Relaxed structures: CuAl with Co on 4 of 10 Cu sites

The cell and atoms relaxed within their starting symmetry. The learned potential PET-MAD chose the sites of any additives.

The crystal (Al5Co2Cu3), relaxed in r2SCAN:
{"group": "C2/m", "cell": {"a": 11.824, "b": 4.017, "c": 6.552, "beta": 122.91}, "sites": [["Al", "2d", 0, 0.5, 0.5], ["Al", "4i", 0.134, 0.5, 0.2406], ["Al", "4i", 0.1655, 0, 0.8643], ["Co", "4i", 0.2392, 0.5, 0.7061], ["Cu", "2a", 0, 0, 0], ["Cu", "4i", 0.102, 0, 0.4412]]}
